Relaxed surfaces of CaPaBi2 (R-3m)

Miller indices refer to the conventional cell with roughly a = 4.6 Å, c = 22.5 Å. A slab's termination, or an adsorbate's site, needn't be the most stable one. Unless it was free, the lattice is the bulk crystal's, which may come from another functional.

A (10-14) slab (16 Bi, 8 Ca and 8 Pa atoms), relaxed in r2SCAN:
32
Lattice="4.5882 0 0 0 18.2873 0 0 0 25.2903" pbc="T T F"
Bi 2.294 2.381 7.608
Bi 2.294 11.525 7.608
Bi 2.294 6.774 7.751
Bi 2.294 15.918 7.751
Ca 0 0.043 7.888
Pa 0 4.53 7.941
Ca 0 9.186 7.888
Pa 0 13.674 7.941
Ca 2.294 2.3 10.947
Ca 2.294 11.444 10.947
Pa 2.294 6.897 10.983
Pa 2.294 16.04 10.983
Bi 0 4.647 11.057
Bi 0 9.115 11.105
Bi 0 13.79 11.057
Bi 0 18.259 11.105
Bi 2.294 2.26 14.234
Bi 2.294 6.936 14.185
Bi 2.294 11.404 14.234
Bi 2.294 16.079 14.185
Pa 0 0.01 14.307
Ca 0 4.607 14.343
Pa 0 9.154 14.307
Ca 0 13.75 14.343
Pa 2.294 2.377 17.349
Pa 2.294 11.52 17.349
Ca 2.294 6.864 17.403
Ca 2.294 16.008 17.403
Bi 0 0.133 17.54
Bi 0 9.277 17.54
Bi 0 4.526 17.682
Bi 0 13.669 17.682

A (10-17) slab (20 Bi, 10 Ca and 10 Pa atoms, net moment 2.6 μB), relaxed in r2SCAN:
40
Lattice="4.5882 0 0 0 23.7906 0 0 0 27.9469" pbc="T T F"
Ca 0 23.353 8.106
Bi 2.294 21.354 8.21
Bi 0 9.476 8.453
Pa 2.294 7.471 9.113
Bi 0 5.286 9.342
Pa 0 19.385 9.325
Bi 2.294 17.273 9.535
Ca 2.294 3.287 10.376
Ca 0 15.106 10.412
Bi 0 0.955 10.843
Bi 2.294 12.827 10.854
Pa 0 10.67 11.289
Pa 2.294 22.489 11.419
Bi 2.294 8.512 12.029
Bi 0 20.392 12.245
Ca 0 6.195 12.572
Ca 2.294 18.085 12.794
Bi 2.294 3.97 13.471
Bi 0 15.886 13.549
Pa 0 1.795 13.973
Pa 2.294 13.69 13.973
Bi 0 11.494 14.398
Bi 2.294 23.41 14.475
Ca 2.294 9.296 15.153
Ca 0 21.186 15.375
Bi 0 6.988 15.702
Bi 2.294 18.868 15.917
Pa 2.294 4.891 16.528
Pa 0 16.71 16.658
Bi 0 2.635 17.104
Bi 2.294 14.554 17.093
Ca 0 12.274 17.535
Ca 2.294 0.303 17.571
Bi 2.294 10.107 18.412
Pa 0 7.996 18.622
Bi 0 22.094 18.605
Pa 2.294 19.909 18.834
Bi 0 17.904 19.494
Bi 2.294 6.027 19.736
Ca 0 4.028 19.841
